Relaxed structures from a DFT study of interstitial H near the interface of SiO2 on Si(110)

They can include metastable forms and reference structures, such as a clean host or a free molecule. Learned potentials proposed many of the starting structures, and made any amorphous part.

A periodic cell (H7O73Si152, net moment 1 μB), relaxed in HSE06:
232
Lattice="10.8886 0 0 0 11.5491 0 -0.1241 0.8352 31.0585" pbc="T T T"
Si 1.539 4.096 0.53
Si 1.524 0.302 0.624
Si 7.928 2.168 0.616
Si 2.885 6.041 0.695
Si 7.959 6.082 0.65
Si 1.446 7.893 0.696
Si 2.738 9.854 0.722
Si 6.628 0.216 0.844
Si 2.915 2.197 0.771
Si 8.064 9.93 0.819
Si 6.674 4.134 0.862
Si 6.688 8.035 0.874
Si 9.532 2.223 2.372
Si 0.044 4.135 2.424
Si 0.022 0.311 2.482
Si 9.525 6.046 2.455
Si -0.009 7.969 2.563
Si 9.54 9.926 2.629
Si 4.091 6.02 2.718
Si 3.986 9.867 2.713
Si 5.324 0.239 2.761
Si 4.051 2.204 2.796
Si 5.429 4.092 2.81
Si 5.385 7.981 2.793
Si 8.295 2.03 4.441
Si 1.279 0.295 4.513
H 9.306 0.76 4.507
Si 1.287 4.128 4.475
Si 8.202 6.013 4.464
Si 1.299 7.964 4.537
Si 6.763 0.227 4.582
Si 2.635 2.207 4.624
Si 6.875 4.077 4.621
Si 2.658 6.04 4.562
Si 6.837 7.941 4.608
Si 2.625 9.904 4.594
Si 8.167 9.888 4.56
Si 10.86 4.153 6.436
Si 9.501 6.065 6.435
Si 5.403 0.269 6.494
Si 10.856 0.295 6.476
Si 4.052 2.201 6.499
Si 9.519 2.23 6.495
Si 5.446 4.106 6.493
Si 4.067 6.032 6.458
Si 5.427 7.961 6.492
Si 10.854 7.985 6.473
Si 4.048 9.887 6.479
Si 9.502 9.917 6.489
Si 1.355 0.265 8.384
Si 6.772 0.274 8.405
Si 2.701 2.199 8.412
Si 8.121 2.209 8.386
Si 1.344 4.125 8.362
Si 6.771 4.132 8.424
Si 2.713 6.044 8.385
Si 8.131 6.056 8.36
Si 1.347 7.967 8.388
Si 6.769 7.976 8.422
Si 2.71 9.887 8.416
Si 8.132 9.898 8.4
Si 4.057 2.2 10.329
Si 9.508 2.195 10.287
Si -0.03 4.129 10.277
Si 5.411 4.129 10.336
Si 4.059 6.055 10.318
Si 9.501 6.054 10.276
Si -0.016 7.971 10.313
Si 4.062 9.894 10.345
Si 9.51 9.893 10.307
Si -0.02 11.817 10.3
Si 5.416 11.822 10.325
Si 5.423 7.975 10.354
Si 2.676 2.197 12.229
Si 8.141 2.193 12.203
Si 1.33 4.133 12.202
Si 6.789 4.126 12.237
Si 2.694 6.055 12.228
Si 8.146 6.053 12.201
Si 8.16 9.894 12.231
Si 1.33 11.813 12.233
Si 6.79 11.809 12.23
Si 1.334 7.977 12.253
Si 6.789 7.982 12.275
Si 2.698 9.898 12.268
Si 4.07 2.181 14.116
Si 9.523 2.19 14.096
Si -0.027 4.123 14.122
Si 5.408 4.112 14.144
Si 4.083 6.069 14.128
Si 9.502 6.06 14.115
Si 5.418 11.819 14.14
Si -0.021 7.976 14.185
Si 5.418 7.993 14.205
Si 4.038 9.901 14.216
Si 9.499 9.889 14.166
Si -0.023 11.813 14.159
Si 1.464 4.104 15.946
Si 8.209 2.198 16.021
Si 6.788 4.092 16.04
Si 2.715 6.066 16.022
Si 8.071 6.052 15.974
Si 8.076 9.904 16.045
Si 6.784 11.852 16.048
Si 2.773 2.161 16.055
Si 1.298 7.965 16.15
Si 1.327 11.846 16.093
Si 6.704 7.986 16.187
Si 2.668 9.895 16.164
Si 0.176 4.193 17.844
Si 9.501 5.935 17.791
Si 9.638 2.33 17.915
Si 9.416 9.965 17.946
Si 4.126 2.178 17.993
Si 5.462 4.103 17.99
Si 4.034 5.974 17.957
Si 10.672 7.961 17.994
Si -0.046 11.822 18.024
Si 5.456 11.791 17.989
Si 3.985 9.974 18.149
Si 5.277 7.935 18.153
O 8.603 2.76 19.126
O 8.589 5.507 19.103
H 3.223 2.191 19.181
O 0.996 4.337 19.281
O 3.104 5.914 19.308
O 8.539 10.104 19.34
O 6.422 11.695 19.318
O 6.376 4.121 19.368
O 0.859 11.613 19.383
O 3.124 10.294 19.53
O 6.075 7.669 19.587
Si 7.958 4.136 19.692
Si 1.904 5.322 20.198
Si 7.43 10.845 20.244
Si 0.284 7.92 20.276
Si 1.761 10.665 20.339
O 1.056 9.269 20.728
O 1.047 6.567 20.763
H 9.854 7.935 20.934
Si 6.109 8.181 21.114
O 6.669 9.696 21.086
O 8.287 4.131 21.247
O 8.076 11.889 21.293
O 2.486 4.506 21.451
O 1.937 11.459 21.723
O 4.633 8.222 21.789
O 6.982 7.203 22.084
O 4.936 3.959 22.347
O 3.069 2.095 22.356
Si 3.341 3.678 22.513
Si 8.718 4.594 22.71
Si 7.694 0.824 22.787
O 6.602 2.003 22.791
O 9.18 6.152 22.792
Si 2.063 0.972 22.931
O 9.948 3.706 23.229
Si 8.099 7.263 23.274
O 0.691 1.679 23.415
Si 6.072 3.406 23.373
Si 4.452 8.337 23.394
O 8.42 8.854 23.437
O 9.022 1.265 23.563
O 7.352 4.375 23.573
O 7.014 11.15 23.559
O 3.221 9.29 23.764
Si 10.197 2.283 23.959
O 2.929 4.042 24.045
O 4.109 6.869 24.001
O 5.832 8.907 24.033
Si 7.236 9.702 24.188
O 2.671 11.776 24.236
H 0.392 9.187 24.62
O 0.798 10.053 24.617
O 5.335 3.272 24.818
O 7.839 6.843 24.837
Si 2.392 10.265 24.753
Si 3.888 3.793 25.334
Si 3.602 6.696 25.532
O 10.117 2.537 25.565
O 2 6.958 25.636
O 7.612 9.92 25.741
O 10.291 7.157 25.931
O 9.076 4.885 26.127
O 3.993 5.228 26.083
Si 8.813 6.477 26.081
O 3.256 2.678 26.3
O 2.881 10.026 26.283
H 6.706 12.252 26.283
O 4.362 7.837 26.371
Si 9.466 3.441 26.738
Si 0.811 7.027 26.725
Si 6.793 10.878 26.774
O 5.328 10.266 26.948
Si 4.085 9.274 27.059
O 8.129 2.807 27.406
O 8.133 7.031 27.434
O 1.383 1.282 27.59
Si 2.653 2.265 27.727
O 0.893 5.743 27.668
O 1.023 8.285 27.7
O 10.481 3.583 27.993
O 7.504 10.845 28.222
O 9.883 12 28.372
O 2.178 3.611 28.495
O 9.705 9.403 28.535
O 3.749 1.48 28.624
Si 0.804 4.451 28.605
O 3.878 8.906 28.624
O 7.361 4.953 28.714
O 5.925 2.838 28.849
Si 7.443 3.357 28.766
Si 7.411 6.548 28.789
Si 0.559 12.097 28.765
O 5.907 7.143 28.871
Si 0.379 9.159 28.875
O 1.131 10.591 28.938
Si 8.944 10.784 28.899
Si 4.765 8.001 29.637
Si 4.807 2.055 29.697
O 8.289 2.913 30.084
O 8.284 6.971 30.1
O 0.696 1.305 30.189
O 0.579 4.861 30.152
O 0.506 8.486 30.334
O 3.761 7.014 30.439
O 8.832 10.872 30.501
O 5.532 0.898 30.557
O 4.009 3.03 30.709
O 5.523 8.991 30.658
H 3.569 10.677 30.651
H 5.57 5.041 30.808

A periodic cell (H13O146Si304, charge +1), relaxed in HSE06:
463
Lattice="10.8886 11.5491 0 -10.8886 11.5491 0 -0.1241 0.8352 31.0585" pbc="T T T"
Si 7.682 13.714 0.44
Si 1.541 4.092 0.526
Si 1.533 15.645 0.527
Si -2.914 6.09 0.624
Si -9.357 11.864 0.629
Si 1.499 11.861 0.617
Si -2.955 13.712 0.642
Si -2.921 17.627 0.648
Si 2.871 6.053 0.685
Si 1.438 7.899 0.685
Si -8.151 9.86 0.731
Si 2.722 9.866 0.723
Si 2.871 17.6 0.678
Si 1.439 19.45 0.685
Si -2.824 9.931 0.816
Si 8.074 9.914 0.807
Si 6.564 11.689 0.806
Si -4.262 11.768 0.848
Si 2.911 13.742 0.754
Si -7.965 13.753 0.788
Si -4.2 8.04 0.864
Si 6.687 8.023 0.873
Si -4.21 15.683 0.864
Si 6.632 15.746 0.878
H -1.894 2.078 1.35
Si -1.379 13.752 2.444
Si 0.04 15.665 2.433
Si 0.095 0.235 2.548
Si 0.105 4.189 2.469
Si -1.373 6.053 2.46
Si 0.017 11.85 2.5
Si -1.363 17.587 2.457
Si 0 7.965 2.562
Si -1.344 9.912 2.624
Si 0 19.506 2.562
Si -1.349 21.454 2.634
Si 4.075 6.033 2.707
Si -6.878 9.877 2.713
Si 3.984 9.871 2.711
Si 4.066 17.592 2.705
Si -1.129 2.214 2.799
Si -5.494 7.982 2.788
Si 5.383 7.99 2.788
Si -5.532 11.795 2.782
Si 5.327 11.794 2.765
Si 4.039 13.749 2.787
Si -6.819 13.755 2.806
Si -5.475 15.67 2.799
Si 5.381 15.661 2.816
Si 1.33 4.141 4.524
Si -2.692 6.05 4.47
Si 1.3 7.963 4.544
Si 1.293 11.828 4.513
Si -2.694 13.746 4.458
Si 8.149 13.743 4.542
Si 1.289 15.674 4.475
Si -2.69 17.588 4.464
Si 1.302 19.511 4.543
Si 2.681 6.062 4.579
Si -4.053 7.975 4.611
Si 6.832 7.961 4.608
Si -8.219 9.87 4.608
Si -2.698 9.902 4.562
Si 2.635 9.897 4.597
Si 8.188 9.888 4.569
Si -9.542 11.81 4.566
Si -4.059 11.821 4.588
Si 6.814 11.795 4.572
Si -8.228 13.755 4.636
Si 2.633 13.752 4.622
Si -4.043 15.669 4.612
Si 6.833 15.691 4.617
Si 2.655 17.589 4.565
Si -0.031 4.132 6.446
Si -1.385 6.052 6.438
Si -1.384 13.744 6.424
Si -0.034 15.673 6.427
Si -1.386 17.596 6.433
Si -0.023 0.263 6.478
Si -1.367 2.193 6.469
Si 4.076 6.046 6.478
Si -5.45 7.962 6.505
Si -0.028 7.969 6.481
Si 5.437 7.973 6.503
Si -6.81 9.891 6.493
Si -1.377 9.896 6.496
Si 4.06 9.894 6.478
Si -5.45 11.823 6.489
Si -0.03 11.823 6.46
Si 5.424 11.823 6.48
Si -6.812 13.752 6.509
Si 4.06 13.75 6.491
Si -5.443 15.673 6.5
Si 5.43 15.672 6.504
Si 4.06 17.594 6.465
Si -0.027 19.512 6.481
Si -1.376 21.439 6.502
Si 1.349 4.124 8.368
Si -2.75 6.048 8.366
Si 2.713 6.047 8.393
Si -4.108 7.97 8.43
Si 1.353 7.97 8.393
Si 6.779 7.972 8.429
Si -8.173 9.892 8.414
Si -2.75 9.894 8.404
Si 2.711 9.896 8.409
Si 8.137 9.895 8.408
Si -9.532 11.819 8.393
Si -4.105 11.822 8.41
Si 1.349 11.821 8.377
Si 6.777 11.819 8.402
Si -8.179 13.748 8.413
Si -2.746 13.746 8.356
Si 2.705 13.748 8.405
Si 8.135 13.745 8.379
Si -4.102 15.671 8.418
Si 1.342 15.672 8.352
Si 6.782 15.673 8.418
Si -2.75 17.599 8.362
Si 2.708 17.593 8.389
Si 1.352 19.518 8.393
Si -1.376 2.195 10.287
Si -0.022 4.126 10.284
Si 4.066 6.048 10.318
Si -1.378 6.053 10.279
Si -0.011 7.972 10.317
Si -6.823 9.894 10.345
Si -1.373 9.893 10.31
Si 4.062 9.894 10.342
Si -10.906 11.817 10.308
Si -5.467 11.819 10.326
Si -0.018 11.819 10.299
Si 5.418 11.819 10.322
Si -6.826 13.746 10.333
Si -1.378 13.744 10.273
Si 4.059 13.746 10.325
Si -5.467 15.671 10.331
Si -0.023 15.675 10.274
Si 5.418 15.671 10.331
Si -1.38 17.602 10.276
Si 4.064 17.598 10.314
Si -0.012 19.521 10.316
Si -1.373 21.442 10.313
Si -5.464 7.972 10.353
Si 5.424 7.973 10.353
Si 1.337 4.13 12.208
Si -2.74 6.053 12.201
Si 2.701 6.051 12.229
Si -2.726 9.894 12.232
Si 8.161 9.894 12.234
Si -9.552 11.811 12.238
Si -4.094 11.809 12.231
Si 1.334 11.812 12.23
Si 6.792 11.808 12.228
Si -8.207 13.744 12.233
Si -2.744 13.742 12.193
Si 2.68 13.744 12.227
Si 8.142 13.742 12.201
Si -4.095 15.674 12.236
Si 1.334 15.679 12.2
Si 6.792 15.674 12.235
Si -2.739 17.602 12.199
Si 2.7 17.6 12.225
Si -4.097 7.982 12.274
Si 1.341 7.974 12.254
Si 6.791 7.982 12.275
Si -8.186 9.896 12.269
Si 2.701 9.897 12.268
Si 1.34 19.524 12.253
Si -1.362 2.19 14.095
Si -0.025 4.123 14.123
Si -1.384 6.059 14.114
Si 4.087 6.068 14.13
Si -5.466 11.819 14.141
Si 5.421 11.819 14.14
Si -6.814 13.73 14.119
Si -1.363 13.739 14.088
Si 4.073 13.73 14.114
Si -5.476 15.661 14.143
Si -0.025 15.672 14.117
Si 5.41 15.661 14.14
Si -1.385 17.608 14.113
Si 4.086 17.617 14.126
Si -5.468 7.992 14.203
Si -0.017 7.974 14.185
Si 5.42 7.993 14.205
Si -6.845 9.9 14.216
Si -1.386 9.888 14.165
Si 4.042 9.9 14.216
Si -0.021 11.813 14.155
Si -0.018 19.523 14.184
Si -1.387 21.437 14.168
Si -0.021 23.362 14.16
Si 1.465 4.104 15.947
Si 1.464 15.653 15.941
Si -2.814 6.051 15.974
Si 2.717 6.066 16.023
Si -2.81 9.902 16.043
Si 8.077 9.902 16.046
Si -4.099 11.852 16.046
Si 6.787 11.851 16.046
Si -2.675 13.747 16.016
Si 8.212 13.747 16.02
Si -4.097 15.64 16.039
Si 6.791 15.64 16.036
Si -2.815 17.601 15.973
Si 2.715 17.615 16.018
Si -9.559 11.847 16.093
Si 1.328 11.846 16.091
Si -8.114 13.712 16.055
Si 2.772 13.711 16.051
Si 1.299 19.515 16.149
Si -4.182 7.984 16.185
Si 1.3 7.964 16.15
Si 6.705 7.984 16.188
Si -8.221 9.896 16.16
Si 2.668 9.896 16.163
Si 0.177 4.193 17.846
Si -1.386 5.935 17.792
Si 0.177 15.743 17.841
Si -1.385 17.486 17.79
Si -1.249 2.331 17.917
Si -1.472 9.965 17.946
Si -1.249 13.88 17.913
Si -1.473 21.516 17.949
Si 4.036 5.974 17.958
Si -0.215 7.962 17.994
Si -5.43 11.792 17.985
Si -0.047 11.822 18.024
Si 5.457 11.791 17.987
Si -6.761 13.727 17.993
Si 4.125 13.727 17.989
Si -5.425 15.652 17.991
Si 5.459 15.652 17.983
Si 4.034 17.524 17.952
Si -0.215 19.512 17.994
Si -0.046 23.371 18.024
Si -5.613 7.935 18.147
Si -6.901 9.974 18.143
Si 3.985 9.975 18.148
Si 5.275 7.936 18.153
O -2.298 5.507 19.104
O -2.285 14.31 19.122
O 8.603 14.31 19.126
O -2.297 17.057 19.101
H -7.663 13.736 19.18
H 3.222 13.739 19.176
O 0.998 4.338 19.282
O 3.106 5.912 19.309
O -2.353 10.099 19.338
O 8.539 10.107 19.343
O -4.464 11.698 19.314
O 6.422 11.698 19.316
O 0.999 15.887 19.276
O 3.106 17.465 19.304
O -10.028 11.611 19.381
O 0.859 11.615 19.382
O -4.51 15.671 19.367
O 6.374 15.671 19.36
O -7.761 10.292 19.523
O 3.125 10.298 19.53
O -4.82 7.67 19.583
O 6.072 7.673 19.588
Si -2.934 4.136 19.689
Si -2.928 15.686 19.691
Si 1.904 5.324 20.2
Si -3.46 10.844 20.241
Si 7.428 10.848 20.246
Si 1.905 16.872 20.194
Si 0.285 7.923 20.276
Si -9.123 10.664 20.334
Si 1.762 10.668 20.339
Si 0.287 19.47 20.276
O 1.058 9.271 20.728
O 1.062 20.817 20.728
O 1.047 6.57 20.762
O 1.048 18.116 20.761
H -1.035 7.939 20.932
H -1.032 19.486 20.934
Si -4.788 8.184 21.109
Si 6.104 8.185 21.115
O -4.23 9.698 21.082
O 6.665 9.699 21.088
O -2.621 4.133 21.247
O -2.598 15.681 21.246
O -2.811 11.884 21.292
O 8.07 11.893 21.296
O 2.488 16.054 21.446
O 2.484 4.511 21.456
O -8.941 11.46 21.717
O 1.935 11.462 21.724
O -6.264 8.221 21.787
O 4.628 8.224 21.792
O -3.914 7.206 22.078
O -3.912 18.755 22.085
O -5.953 15.516 22.35
O -7.813 13.649 22.353
O 3.068 13.646 22.362
O 4.934 15.51 22.353
Si -7.547 15.232 22.514
Si 3.339 15.229 22.511
Si -2.18 4.597 22.706
Si -2.171 16.144 22.709
O -1.716 6.155 22.786
Si -3.198 12.374 22.782
Si 7.69 12.375 22.791
O -4.288 13.555 22.779
O 6.596 13.553 22.803
O -1.712 17.703 22.795
Si -8.821 12.525 22.921
Si 2.061 12.522 22.933
O -0.944 3.711 23.217
O -0.94 15.258 23.232
Si -2.794 7.27 23.262
Si -2.795 18.812 23.274
O 0.69 1.683 23.394
Si -6.444 8.34 23.391
Si 4.446 8.338 23.395
O -2.476 8.861 23.43
O 0.689 13.229 23.422
Si -4.816 14.955 23.369
Si 6.068 14.958 23.38
O -2.473 20.403 23.443
O -3.537 4.376 23.581
O -3.881 11.157 23.561
O 7.015 11.152 23.566
O -1.871 12.816 23.561
O 9.019 12.819 23.567
O -3.536 15.923 23.573
O -7.676 9.293 23.761
O 3.211 9.287 23.767
Si -0.687 2.288 23.943
O 2.931 4.042 24.048
O 4.104 6.871 24.006
O -5.065 8.911 24.031
O 5.824 8.912 24.038
Si -0.695 13.834 23.959
O 2.921 15.599 24.041
O 4.104 18.424 24.007
Si -3.661 9.706 24.183
Si 7.231 9.702 24.19
O -8.224 11.782 24.234
O 2.668 11.776 24.24
H 0.388 9.186 24.593
O 0.791 10.053 24.628
H 0.389 20.738 24.551
O 0.786 21.606 24.607
Si -8.508 10.271 24.743
O -3.052 6.853 24.829
Si 2.386 10.266 24.754
O -5.552 14.811 24.816
O 5.327 14.828 24.826
O -3.061 18.393 24.837
Si -6.995 15.34 25.333
Si 3.875 15.348 25.332
Si 3.605 6.69 25.538
Si 3.59 18.25 25.534
O -0.75 2.549 25.552
O -0.783 14.087 25.567
O 1.988 18.512 25.633
O 2.001 6.933 25.659
O -3.287 9.918 25.74
O 7.603 9.918 25.747
O -0.597 7.18 25.925
O -0.609 18.701 25.936
O -1.795 4.903 26.112
O 4.008 5.224 26.085
Si -2.071 6.493 26.064
O -1.834 16.432 26.128
O 3.977 16.78 26.088
Si -2.089 18.025 26.079
O -8.028 10.033 26.278
O 2.878 10.028 26.286
H -4.178 12.257 26.292
H 6.681 12.251 26.268
O -7.634 14.235 26.307
O 3.236 14.23 26.294
O -6.546 7.84 26.385
O 4.358 7.835 26.38
Si -1.423 3.451 26.709
Si 0.803 7.032 26.731
Si -1.433 14.992 26.738
Si 0.802 18.584 26.723
Si -4.107 10.877 26.77
Si 6.781 10.882 26.769
O -5.579 10.277 26.934
O 5.322 10.264 26.968
Si -6.822 9.287 27.053
Si 4.077 9.273 27.063
O 8.092 14.371 27.319
O -2.757 7.035 27.421
O -2.759 14.353 27.426
O -2.766 18.582 27.434
O -9.51 12.848 27.608
O 1.325 12.848 27.57
O 0.837 5.757 27.697
O 1.027 8.293 27.702
Si -8.241 13.833 27.732
Si 2.608 13.812 27.706
O 0.896 17.307 27.679
O 1.014 19.846 27.697
O -0.448 3.58 28.002
O -0.417 15.147 27.991
O -3.41 10.824 28.228
O 7.497 10.875 28.219
O -1.04 12.001 28.37
O 9.875 12.026 28.378
O 2.152 3.628 28.494
O -1.196 9.4 28.524
O 2.164 15.157 28.495
O -1.193 20.971 28.52
Si 0.767 4.45 28.611
O -3.657 4.957 28.622
O -7.028 8.937 28.626
O 3.87 8.903 28.631
O 3.672 12.987 28.611
O -7.145 13.054 28.635
Si 7.342 14.916 28.636
Si 0.795 16.009 28.603
O -3.512 16.503 28.736
Si -3.511 6.548 28.751
Si -10.338 12.112 28.775
Si 0.525 12.107 28.757
O 5.848 14.341 28.758
Si -3.43 14.908 28.79
Si -3.476 18.099 28.792
O -4.989 7.19 28.862
Si 0.368 9.169 28.866
O 1.111 10.606 28.932
Si -1.966 10.775 28.892
Si 8.938 10.801 28.887
O -4.95 14.391 28.88
O -4.983 18.686 28.879
Si 0.368 20.723 28.867
O 1.119 22.155 28.946
Si -6.141 8.029 29.631
Si 4.761 7.998 29.636
Si 4.756 13.56 29.648
Si -6.081 13.614 29.708
O 8.162 14.481 29.987
O -2.615 6.899 30.072
O -2.583 14.47 30.113
O -2.601 18.534 30.1
O 0.548 4.833 30.172
O -10.214 12.86 30.213
O 0.669 12.86 30.186
O 0.57 16.41 30.155
O 0.487 8.503 30.331
O 0.486 20.056 30.331
O 3.76 7.009 30.442
O 3.756 18.572 30.429
O -2.062 10.861 30.497
O 8.834 10.884 30.494
O 5.502 12.402 30.499
H -7.338 10.708 30.646
H 3.546 10.691 30.647
O -5.372 12.45 30.574
O -5.385 9.005 30.668
O 5.519 8.988 30.661
O 4.018 14.545 30.697
O -6.882 14.592 30.719
H -5.3 16.58 30.799
H 5.554 16.611 30.799
